Relaxed crystal structures

Zr2In (Cmmm), relaxed in r2SCAN:
{"group": "Cmmm", "cell": {"a": 14.443, "b": 4.56, "c": 4.089}, "sites": [["In", "4g", 0.3413, 0, 0], ["Zr", "4h", 0.1709, 0, 0.5], ["Zr", "2c", 0.5, 0, 0.5], ["Zr", "2a", 0, 0, 0]]}
